Relaxed point defects in SiC (P63mc)

Each is one defect in a periodic cell, named by the atoms that it adds and removes. Nearby atoms may have rearranged, and its site needn't be the most stable one. Unless it was free, the lattice is the bulk crystal's, which may come from another functional.

One interstitial Mg atom (C54MgSi54), loosely relaxed in r2SCAN:
109
Lattice="9.2355 0 0 4.6177 7.9982 0 0 0 15.1058" pbc="T T T"
C 3.076 1.767 0.616
C 6.155 1.768 0.617
C 9.231 1.768 0.62
C 4.616 4.434 0.618
C 7.693 4.433 0.622
C 10.771 4.434 0.618
C 6.154 7.099 0.619
C 9.233 7.098 0.617
C 12.311 7.1 0.624
Si 3.079 1.784 2.49
Si 6.166 1.787 2.491
Si 9.227 1.788 2.494
Si 7.696 4.449 2.501
Si 4.626 4.455 2.492
Si 10.767 4.454 2.493
Si 6.157 7.106 2.493
Si 9.236 7.106 2.491
Si 12.315 7.115 2.504
C 1.539 0.899 3.11
C 4.624 0.898 3.107
C 7.698 0.901 3.132
C 3.081 3.571 3.109
C 6.158 3.565 3.133
C 9.238 3.567 3.136
C 4.622 6.231 3.133
C 7.699 6.233 3.136
C 10.775 6.231 3.132
Si 1.471 0.871 4.954
Si 4.7 0.866 4.951
Si 7.703 0.913 5.014
Si 6.179 3.587 5.013
Si 9.224 3.589 5.016
Si 3.085 3.667 4.954
Si 4.626 6.243 5.015
Si 7.703 6.224 5.016
Si 10.78 6.242 5.015
C 6.184 0.018 5.646
C 9.229 0.019 5.644
C 12.324 5.381 5.649
C 3.091 0.001 5.652
C 4.647 2.708 5.658
C 7.705 2.693 5.657
C 10.76 2.713 5.658
C 6.166 5.36 5.658
C 9.246 5.362 5.662
Mg 3.082 1.799 6.572
Si 0.004 0.008 7.542
Si 6.172 0.007 7.547
Si 12.322 5.35 7.549
Si 7.707 2.671 7.553
Si 6.164 5.349 7.554
Si 9.243 5.344 7.561
Si 4.769 2.758 7.685
Si 10.626 2.755 7.688
Si 7.698 7.844 7.68
C 1.551 0.895 8.166
C 4.616 0.897 8.163
C 7.702 0.895 8.177
C 3.083 3.543 8.162
C 6.231 3.598 8.23
C 9.167 3.601 8.232
C 7.702 6.15 8.229
C 4.626 6.224 8.177
C 10.778 6.223 8.174
Si 1.547 0.885 10.082
Si 4.613 0.881 10.084
Si 7.693 0.875 10.076
Si 3.076 3.543 10.083
Si 6.167 3.552 10.121
Si 9.224 3.557 10.116
Si 4.612 6.21 10.075
Si 7.701 6.197 10.116
Si 10.775 6.212 10.072
C 3.076 1.765 10.695
C 6.156 1.761 10.69
C 9.23 1.762 10.691
C 4.615 4.43 10.69
C 7.692 4.428 10.738
C 10.77 4.431 10.693
C 6.153 7.094 10.693
C 9.234 7.095 10.694
C 12.311 7.094 10.688
Si 3.072 1.761 12.58
Si 6.153 1.758 12.578
Si 9.225 1.756 12.581
Si 4.611 4.428 12.579
Si 7.686 4.424 12.605
Si 10.77 4.429 12.58
Si 6.145 7.092 12.582
Si 9.233 7.092 12.582
Si 12.308 7.092 12.574
C 1.528 2.646 13.203
C 4.608 2.645 13.203
C 7.687 2.643 13.21
C 3.069 5.312 13.205
C 6.145 5.314 13.21
C 9.226 5.312 13.209
C 4.607 7.977 13.206
C 7.687 7.977 13.202
C 10.766 7.978 13.205
Si 1.531 2.653 15.092
Si 4.614 2.654 15.091
Si 7.692 2.652 15.094
Si 3.073 5.321 15.094
Si 6.151 5.321 15.094
Si 9.23 5.319 15.094
Si 4.611 7.986 15.094
Si 7.69 7.983 15.091
Si 10.771 7.985 15.093

One interstitial Mg atom (C54MgSi54, charge +1, atomic moments summing to 0.2 μB), loosely relaxed in r2SCAN:
109
Lattice="9.2355 0 0 4.6177 7.9982 0 0 0 15.1058" pbc="T T T"
C 3.075 1.775 0.627
C 6.155 1.776 0.626
C 9.231 1.776 0.627
C 4.616 4.442 0.625
C 7.693 4.441 0.63
C 10.77 4.442 0.626
C 6.154 7.106 0.628
C 9.232 7.106 0.626
C 12.311 7.107 0.631
Si 3.079 1.783 2.499
Si 6.166 1.786 2.498
Si 9.228 1.787 2.5
Si 7.697 4.449 2.508
Si 4.627 4.454 2.498
Si 10.767 4.454 2.498
Si 6.158 7.105 2.5
Si 9.236 7.104 2.499
Si 12.315 7.114 2.51
C 1.539 0.895 3.12
C 4.626 0.894 3.117
C 7.699 0.899 3.141
C 3.082 3.569 3.117
C 6.16 3.562 3.143
C 9.239 3.563 3.145
C 4.623 6.228 3.142
C 7.7 6.228 3.146
C 10.776 6.228 3.141
Si 1.472 0.86 4.965
Si 4.7 0.856 4.962
Si 7.703 0.904 5.023
Si 6.179 3.577 5.023
Si 9.225 3.578 5.026
Si 3.083 3.658 4.962
Si 4.627 6.234 5.024
Si 7.703 6.215 5.026
Si 10.78 6.234 5.024
C 6.184 0.007 5.656
C 9.229 0.007 5.654
C 4.647 2.694 5.665
C 7.705 2.682 5.667
C 10.762 2.699 5.666
C 6.167 5.348 5.667
C 9.247 5.349 5.671
C 12.324 5.369 5.656
C 7.709 7.988 5.664
Mg 3.083 1.791 6.584
Si 6.173 0.006 7.555
Si 9.238 0.007 7.551
Si 7.706 2.671 7.562
Si 3.088 5.35 7.556
Si 6.161 5.347 7.563
Si 9.243 5.342 7.569
Si 10.631 2.75 7.699
Si 4.769 2.757 7.687
Si 7.694 7.842 7.697
C 1.549 0.897 8.177
C 4.614 0.901 8.174
C 7.701 0.897 8.185
C 3.085 3.546 8.173
C 6.227 3.598 8.24
C 9.17 3.601 8.239
C 7.701 6.148 8.238
C 4.624 6.225 8.186
C 10.777 6.224 8.182
Si 1.547 0.892 10.094
Si 4.611 0.885 10.097
Si 7.693 0.882 10.085
Si 3.074 3.549 10.096
Si 6.167 3.559 10.132
Si 9.225 3.564 10.126
Si 4.613 6.218 10.085
Si 7.7 6.205 10.127
Si 10.774 6.218 10.083
C 3.077 1.773 10.706
C 6.155 1.77 10.699
C 9.229 1.77 10.7
C 4.614 4.439 10.699
C 7.692 4.437 10.746
C 10.771 4.44 10.703
C 6.152 7.103 10.702
C 9.234 7.103 10.704
C 12.31 7.103 10.696
Si 3.073 1.77 12.593
Si 6.152 1.767 12.591
Si 9.225 1.765 12.592
Si 4.61 4.437 12.591
Si 7.686 4.433 12.617
Si 10.771 4.438 12.593
Si 6.145 7.101 12.594
Si 9.233 7.102 12.594
Si 12.307 7.102 12.585
C 4.609 2.655 13.212
C 7.687 2.652 13.218
C 10.763 2.655 13.211
C 6.145 5.323 13.218
C 9.226 5.321 13.217
C 12.305 5.323 13.214
C 7.686 7.986 13.212
C 10.767 7.987 13.214
C 13.842 7.986 13.215
Si 4.613 2.662 15.098
Si 7.691 2.66 15.1
Si 10.767 2.661 15.099
Si 6.151 5.328 15.101
Si 9.23 5.327 15.1
Si 12.308 5.329 15.101
Si 7.69 7.992 15.099
Si 10.77 7.993 15.101
Si 13.847 7.993 15.101

One interstitial B atom (BC54Si54, charge +1), loosely relaxed in r2SCAN:
109
Lattice="9.2355 0 0 4.6177 7.9982 0 0 0 15.1058" pbc="T T T"
C 3.076 1.775 0.629
C 6.157 1.776 0.623
C 9.231 1.775 0.623
C 4.617 4.443 0.623
C 7.695 4.442 0.63
C 10.771 4.443 0.623
C 6.154 7.105 0.623
C 9.234 7.105 0.623
C 12.311 7.107 0.629
Si 3.08 1.779 2.498
Si 6.17 1.78 2.492
Si 9.224 1.781 2.492
Si 7.696 4.443 2.505
Si 4.626 4.453 2.492
Si 10.767 4.452 2.492
Si 6.154 7.099 2.492
Si 9.24 7.099 2.492
Si 12.315 7.11 2.506
C 1.538 0.889 3.115
C 4.627 0.888 3.115
C 7.7 0.891 3.143
C 3.081 3.565 3.115
C 6.156 3.555 3.138
C 9.242 3.554 3.139
C 4.62 6.224 3.143
C 7.698 6.228 3.138
C 10.778 6.223 3.143
Si 4.715 0.839 4.95
Si 1.458 0.844 4.95
Si 7.703 0.893 5.029
Si 6.172 3.565 5.015
Si 9.23 3.564 5.015
Si 3.083 3.668 4.951
Si 4.623 6.228 5.029
Si 7.701 6.215 5.014
Si 10.781 6.227 5.029
C 6.181 -0.001 5.668
C 9.232 0.001 5.667
C 3.086 0.091 5.669
C 1.621 2.631 5.671
C 4.551 2.63 5.679
C 7.704 2.667 5.662
C 6.16 5.343 5.662
C 9.25 5.343 5.662
C 12.323 5.359 5.669
B 3.085 1.781 6.094
Si 6.166 0.002 7.586
Si 9.236 0.003 7.586
Si 3.085 0.082 7.599
Si 1.61 2.633 7.599
Si 4.56 2.635 7.601
Si 7.703 2.674 7.579
Si 3.083 5.341 7.587
Si 6.166 5.335 7.579
Si 9.236 5.334 7.577
C 1.508 0.872 8.229
C 4.658 0.873 8.231
C 7.699 0.889 8.185
C 6.15 3.549 8.176
C 9.252 3.544 8.18
C 3.083 3.599 8.232
C 4.62 6.224 8.185
C 7.695 6.244 8.18
C 10.775 6.222 8.184
Si 1.529 0.882 10.103
Si 4.627 0.883 10.103
Si 7.695 0.889 10.082
Si 3.078 3.565 10.103
Si 6.157 3.554 10.073
Si 9.235 3.552 10.075
Si 4.618 6.219 10.081
Si 7.694 6.222 10.075
Si 10.771 6.219 10.082
C 3.075 1.774 10.707
C 6.158 1.778 10.708
C 9.228 1.777 10.71
C 4.62 4.442 10.708
C 7.694 4.442 10.697
C 10.766 4.442 10.709
C 6.154 7.102 10.709
C 9.231 7.102 10.709
C 12.31 7.106 10.699
Si 3.072 1.772 12.591
Si 6.154 1.775 12.59
Si 9.227 1.774 12.59
Si 4.616 4.438 12.59
Si 7.691 4.439 12.58
Si 10.765 4.438 12.591
Si 6.152 7.101 12.59
Si 9.228 7.101 12.59
Si 12.308 7.104 12.586
C 4.609 2.658 13.214
C 7.688 2.662 13.214
C 10.765 2.658 13.215
C 6.151 5.323 13.213
C 9.224 5.323 13.214
C 12.305 5.324 13.21
C 7.687 7.99 13.215
C 10.766 7.991 13.211
C 13.844 7.99 13.212
Si 4.614 2.662 15.097
Si 7.692 2.664 15.095
Si 10.769 2.662 15.097
Si 6.154 5.327 15.094
Si 9.229 5.327 15.094
Si 12.309 5.33 15.094
Si 7.692 7.993 15.097
Si 10.772 7.993 15.095
Si 13.846 7.992 15.096

One interstitial B atom (BC54Si54, charge -1), loosely relaxed in r2SCAN:
109
Lattice="9.2355 0 0 4.6177 7.9982 0 0 0 15.1058" pbc="T T T"
Si 1.532 2.655 0.012
Si 4.614 2.657 0.01
Si 3.075 5.325 0.005
Si 6.148 5.318 0
Si 9.227 5.319 0.009
Si 7.69 7.987 0.013
Si 10.772 7.988 0.005
Si 13.841 7.984 -0.001
C 3.074 1.77 0.629
C 6.157 1.77 0.622
C 9.226 1.768 0.626
C 4.615 4.439 0.623
C 7.688 4.432 0.632
C 10.769 4.439 0.62
C 6.148 7.098 0.627
C 9.233 7.1 0.622
C 12.31 7.102 0.629
Si 3.079 1.78 2.507
Si 6.159 1.784 2.498
Si 9.238 1.792 2.512
Si 4.622 4.448 2.497
Si 7.706 4.456 2.527
Si 10.764 4.452 2.497
Si 6.167 7.111 2.512
Si 9.236 7.103 2.499
Si 12.309 7.111 2.511
C 1.537 0.898 3.112
C 4.629 0.896 3.116
C 7.699 0.9 3.136
C 3.083 3.567 3.115
C 6.158 3.566 3.126
C 9.242 3.567 3.126
C 4.621 6.23 3.138
C 7.701 6.237 3.13
C 10.779 6.23 3.145
Si 1.443 0.855 4.938
Si 4.721 0.86 4.948
Si 3.089 3.663 4.948
Si 7.716 0.911 5.019
Si 6.21 3.588 4.999
Si 9.204 3.569 4.989
Si 4.636 6.242 5.021
Si 7.691 6.208 4.992
Si 10.783 6.235 5.024
C 6.19 0.012 5.665
C 9.227 0.007 5.672
C 3.092 0.11 5.668
C 1.622 2.645 5.666
C 4.568 2.648 5.666
C 7.704 2.673 5.665
C 6.157 5.352 5.665
C 9.255 5.354 5.663
C 12.33 5.367 5.666
B 3.08 1.787 6.072
Si 6.167 0.008 7.572
Si 9.237 0.006 7.575
Si 3.088 0.087 7.578
Si 1.621 2.637 7.576
Si 4.553 2.635 7.575
Si 7.7 2.678 7.566
Si 3.086 5.346 7.574
Si 6.165 5.337 7.567
Si 9.239 5.339 7.562
C 1.511 0.876 8.226
C 4.658 0.876 8.233
C 7.7 0.892 8.189
C 9.253 3.546 8.176
C 3.085 3.605 8.236
C 6.148 3.552 8.18
C 4.621 6.228 8.19
C 7.695 6.246 8.181
C 10.777 6.227 8.188
Si 1.529 0.88 10.097
Si 4.627 0.879 10.099
Si 7.694 0.886 10.078
Si 9.234 3.547 10.066
Si 3.078 3.563 10.099
Si 6.156 3.55 10.069
Si 4.618 6.215 10.08
Si 7.693 6.218 10.07
Si 10.771 6.215 10.08
C 3.074 1.77 10.709
C 6.157 1.773 10.713
C 9.227 1.772 10.71
C 4.62 4.437 10.713
C 7.695 4.437 10.698
C 10.763 4.436 10.71
C 6.153 7.098 10.711
C 9.23 7.096 10.712
C 12.31 7.101 10.703
Si 3.07 1.762 12.599
Si 6.15 1.765 12.598
Si 9.226 1.765 12.595
Si 4.613 4.429 12.598
Si 7.69 4.43 12.586
Si 10.762 4.429 12.597
Si 6.15 7.092 12.596
Si 9.226 7.092 12.599
Si 12.305 7.093 12.593
C 4.606 2.648 13.219
C 10.763 2.648 13.219
C 7.686 2.651 13.212
C 6.149 5.313 13.214
C 9.222 5.313 13.218
C 12.302 5.313 13.215
C 7.684 7.979 13.22
C 10.764 7.98 13.215
C 13.841 7.98 13.211
Si 7.686 2.655 15.103

One interstitial B atom (BC54Si54, atomic moments summing to 0.3 μB), loosely relaxed in r2SCAN:
109
Lattice="9.2355 0 0 4.6177 7.9982 0 0 0 15.1058" pbc="T T T"
Si 4.613 2.659 0
Si 10.769 2.659 0.001
Si 7.69 7.99 0.001
C 3.075 1.772 0.63
C 6.156 1.773 0.621
C 9.229 1.772 0.624
C 4.616 4.441 0.622
C 7.692 4.437 0.631
C 10.769 4.44 0.622
C 6.152 7.102 0.625
C 9.233 7.102 0.623
C 12.31 7.104 0.629
Si 3.079 1.779 2.505
Si 6.164 1.782 2.494
Si 9.231 1.786 2.503
Si 7.701 4.449 2.517
Si 4.624 4.451 2.494
Si 10.765 4.452 2.495
Si 6.16 7.105 2.503
Si 9.238 7.101 2.496
Si 12.312 7.111 2.509
C 1.537 0.893 3.113
C 4.629 0.892 3.115
C 7.699 0.896 3.14
C 3.083 3.566 3.114
C 6.156 3.559 3.132
C 9.242 3.561 3.131
C 4.62 6.227 3.141
C 7.699 6.232 3.133
C 10.779 6.227 3.144
Si 1.452 0.849 4.945
Si 4.717 0.848 4.948
Si 3.085 3.665 4.949
Si 7.711 0.902 5.025
Si 6.191 3.576 5.007
Si 9.217 3.565 5.001
Si 4.63 6.235 5.026
Si 7.696 6.211 5.003
Si 10.782 6.231 5.027
C 6.186 0.006 5.666
C 9.23 0.004 5.67
C 3.089 0.097 5.667
C 1.62 2.638 5.668
C 4.558 2.638 5.672
C 7.704 2.67 5.662
C 6.159 5.347 5.664
C 9.253 5.348 5.662
C 12.326 5.362 5.667
B 3.087 1.788 6.082
Si 6.168 0.005 7.578
Si 9.236 0.004 7.58
Si 3.086 0.086 7.587
Si 1.616 2.635 7.587
Si 4.557 2.635 7.588
Si 7.701 2.675 7.571
Si 3.085 5.344 7.579
Si 6.165 5.336 7.572
Si 9.238 5.337 7.569
C 1.509 0.874 8.228
C 4.659 0.874 8.233
C 7.7 0.891 8.188
C 9.253 3.544 8.177
C 3.084 3.602 8.235
C 6.149 3.551 8.178
C 4.62 6.226 8.189
C 7.696 6.245 8.18
C 10.776 6.224 8.186
Si 1.528 0.881 10.1
Si 4.627 0.882 10.101
Si 7.695 0.887 10.081
Si 3.078 3.565 10.101
Si 6.156 3.553 10.071
Si 9.234 3.55 10.07
Si 4.618 6.218 10.082
Si 7.694 6.22 10.071
Si 10.771 6.217 10.081
C 3.075 1.772 10.709
C 6.158 1.777 10.711
C 9.228 1.775 10.71
C 4.621 4.44 10.711
C 7.694 4.44 10.697
C 10.764 4.439 10.711
C 6.154 7.1 10.71
C 9.23 7.099 10.711
C 12.309 7.104 10.701
Si 3.071 1.768 12.595
Si 6.152 1.77 12.594
Si 9.227 1.769 12.592
Si 4.614 4.434 12.594
Si 7.69 4.435 12.583
Si 10.765 4.434 12.594
Si 6.15 7.097 12.593
Si 9.227 7.097 12.594
Si 12.307 7.099 12.589
C 4.608 2.654 13.216
C 7.687 2.657 13.213
C 10.764 2.653 13.216
C 6.15 5.319 13.214
C 9.223 5.318 13.215
C 12.304 5.32 13.213
C 7.685 7.985 13.217
C 10.765 7.985 13.213
C 13.843 7.985 13.213
Si 7.689 2.66 15.099
Si 6.151 5.322 15.1
Si 9.228 5.323 15.103
Si 12.309 5.326 15.103
Si 10.771 7.99 15.103
Si 13.843 7.989 15.102

One interstitial B atom (BC114Si114, charge +3), relaxed in r2SCAN:
229
Lattice="10.7747 7.9982 0 -1.5392 13.3303 0 3.0785 0 15.1058" pbc="T T T"
C 0.017 1.766 0.638
C 1.538 4.446 0.626
C 4.615 4.446 0.626
C -0.003 7.114 0.629
C 3.076 7.115 0.629
C 6.156 7.109 0.627
C 9.232 7.105 0.625
C 1.538 9.796 0.639
C 4.621 9.774 0.626
C 7.702 9.772 0.628
C -0.005 12.439 0.607
C 3.081 12.439 0.608
C 6.159 12.438 0.626
C 9.24 12.439 0.629
C 1.537 15.111 0.607
C 4.598 15.096 0.639
C 7.692 15.103 0.629
C 6.152 17.768 0.629
C 9.231 17.771 0.626
Si -0.09 12.388 2.442
Si 3.168 12.388 2.441
Si 1.537 15.212 2.441
Si 1.532 4.464 2.505
Si 4.621 4.465 2.504
Si -0.002 7.112 2.509
Si 3.073 7.114 2.509
Si 6.156 7.109 2.509
Si 9.214 7.1 2.504
Si 1.538 9.751 2.505
Si 4.635 9.76 2.504
Si 7.702 9.776 2.508
Si 10.753 9.787 2.505
Si 6.177 12.435 2.505
Si 9.238 12.44 2.509
Si 4.636 15.118 2.506
Si 7.693 15.104 2.509
Si 6.154 17.766 2.509
Si 9.219 17.757 2.505
C 3.077 3.578 3.145
C 1.535 6.23 3.145
C 4.614 6.231 3.144
C 7.688 6.211 3.144
C 0.001 8.908 3.149
C 3.077 8.909 3.149
C 6.168 8.883 3.144
C 9.256 8.875 3.149
C 4.638 11.541 3.145
C 10.792 11.539 3.149
C 7.705 11.55 3.145
C 6.136 14.208 3.149
C 9.235 14.217 3.145
C 4.597 16.871 3.149
C 7.689 16.876 3.145
C 9.215 19.538 3.145
C 1.652 0.822 3.192
C 1.539 11.682 3.192
C 2.964 14.153 3.193
B 1.542 13.334 3.776
Si 3.078 3.573 5.036
Si 1.537 6.222 5.034
Si 4.619 6.223 5.033
Si 7.693 6.22 5.033
Si 3.084 8.868 5.039
Si 6.159 8.883 5.033
Si 9.217 8.89 5.039
Si 4.633 11.543 5.036
Si 7.699 11.553 5.034
Si 10.762 11.567 5.04
Si 6.176 14.222 5.039
Si 9.236 14.218 5.034
Si 4.63 16.899 5.039
Si 7.695 16.882 5.034
Si 10.768 16.866 5.039
Si 9.22 19.541 5.036
Si 1.45 0.94 5.114
Si 1.539 11.45 5.113
Si 3.167 14.27 5.115
C 1.539 13.33 5.511
C 1.538 2.687 5.666
C 4.618 2.687 5.666
C 3.079 5.335 5.657
C 6.156 5.335 5.657
C 1.539 7.999 5.659
C 4.621 7.997 5.657
C 7.694 7.996 5.658
C 10.756 7.987 5.666
C -0.018 10.652 5.666
C 3.096 10.653 5.665
C 6.16 10.662 5.656
C 9.237 10.663 5.659
C 4.636 13.32 5.665
C 7.7 13.327 5.657
C 10.775 13.334 5.658
C 6.156 15.995 5.658
C 9.232 15.993 5.657
C 7.693 18.66 5.656
Si 1.537 2.684 7.568
Si 4.619 2.684 7.568
Si 3.079 5.34 7.556
Si 6.156 5.335 7.556
Si 1.539 7.996 7.558
Si 4.621 7.996 7.556
Si 7.694 7.996 7.556
Si 10.758 7.989 7.569
Si 3.093 10.653 7.568
Si 6.164 10.659 7.555
Si 9.235 10.664 7.558
Si 1.539 13.329 7.585
Si 4.635 13.322 7.568
Si 7.701 13.328 7.556
Si 10.774 13.334 7.557
Si 6.158 15.997 7.557
Si 9.232 15.993 7.556
Si 7.689 18.658 7.556
Si 10.759 18.65 7.569
C 3.078 3.559 8.182
C 6.158 3.556 8.182
C 1.539 6.221 8.183
C 4.618 6.222 8.182
C 7.695 6.22 8.182
C 3.079 8.884 8.182
C 6.158 8.886 8.181
C 9.234 8.887 8.183
C 12.316 8.885 8.152
C 4.622 11.55 8.182
C 1.539 11.555 8.153
C 7.698 11.552 8.181
C 10.774 11.554 8.183
C 3.076 14.217 8.152
C 6.159 14.218 8.182
C 9.236 14.218 8.182
C 7.695 16.883 8.181
C 10.773 16.882 8.183
C 9.231 19.547 8.183
Si 3.078 3.56 10.075
Si 6.156 3.557 10.072
Si 1.538 6.222 10.074
Si 4.617 6.222 10.072
Si 7.694 6.22 10.072
Si 3.079 8.884 10.073
Si 6.159 8.885 10.071
Si 9.234 8.885 10.074
Si 12.316 8.884 10.07
Si 4.622 11.549 10.073
Si 1.538 11.554 10.07
Si 7.698 11.551 10.071
Si 10.775 11.555 10.074
Si 3.076 14.217 10.069
Si 6.159 14.217 10.071
Si 9.236 14.218 10.072
Si 7.694 16.883 10.071
Si 10.771 16.882 10.074
Si 9.23 19.546 10.076
C 3.078 1.776 10.686
C 4.617 4.444 10.694
C 7.694 4.442 10.694
C 3.078 7.11 10.697
C 6.155 7.11 10.696
C 9.234 7.108 10.695
C 1.538 9.778 10.686
C 4.618 9.774 10.694
C 7.697 9.775 10.694
C 10.779 9.773 10.688
C 3.078 12.441 10.686
C 6.157 12.44 10.694
C 9.235 12.441 10.695
C 12.314 12.441 10.697
C 4.614 15.105 10.686
C 7.695 15.106 10.694
C 10.773 15.107 10.697
C 9.233 17.77 10.696
C 10.774 20.438 10.686
Si 3.076 1.777 12.575
Si 4.616 4.449 12.58
Si 7.695 4.447 12.579
Si 3.076 7.111 12.583
Si 6.156 7.111 12.583
Si 9.234 7.107 12.581
Si 1.534 9.774 12.577
Si 4.617 9.773 12.578
Si 7.7 9.771 12.579
Si 10.778 9.772 12.58
Si 3.076 12.439 12.576
Si 6.159 12.438 12.578
Si 9.239 12.438 12.58
Si 12.315 12.442 12.584
Si 4.615 15.108 12.575
Si 7.696 15.106 12.577
Si 10.772 15.105 12.583
Si 9.231 17.771 12.583
Si 10.77 20.436 12.578
C 4.615 2.666 13.201
C 3.078 5.334 13.209
C 6.155 5.333 13.207
C 9.233 5.331 13.208
C 4.616 8.003 13.213
C 7.696 7.997 13.207
C 10.774 7.996 13.205
C 3.077 10.663 13.202
C 6.157 10.662 13.204
C 9.238 10.661 13.205
C 12.319 10.661 13.211
C 1.537 13.329 13.201
C 4.616 13.329 13.204
C 7.696 13.329 13.204
C 10.775 13.328 13.209
C 6.154 15.995 13.202
C 9.229 15.992 13.214
C 12.31 15.997 13.206
C 10.772 18.661 13.205
Si 4.61 2.68 15.082
Si 3.076 5.337 15.096
Si 6.155 5.339 15.094
Si 9.235 5.334 15.095
Si 4.615 7.997 15.101
Si 7.698 7.995 15.094
Si 10.77 7.996 15.093
Si 13.837 7.995 15.082
Si 3.068 10.651 15.082
Si 6.165 10.651 15.083
Si 9.242 10.66 15.093
Si 12.313 10.665 15.1
Si 4.616 13.33 15.082
Si 7.71 13.327 15.083
Si 10.778 13.327 15.095
Si 6.161 16.01 15.082
Si 9.235 15.994 15.102
Si 12.309 15.993 15.094
Si 10.768 18.657 15.093
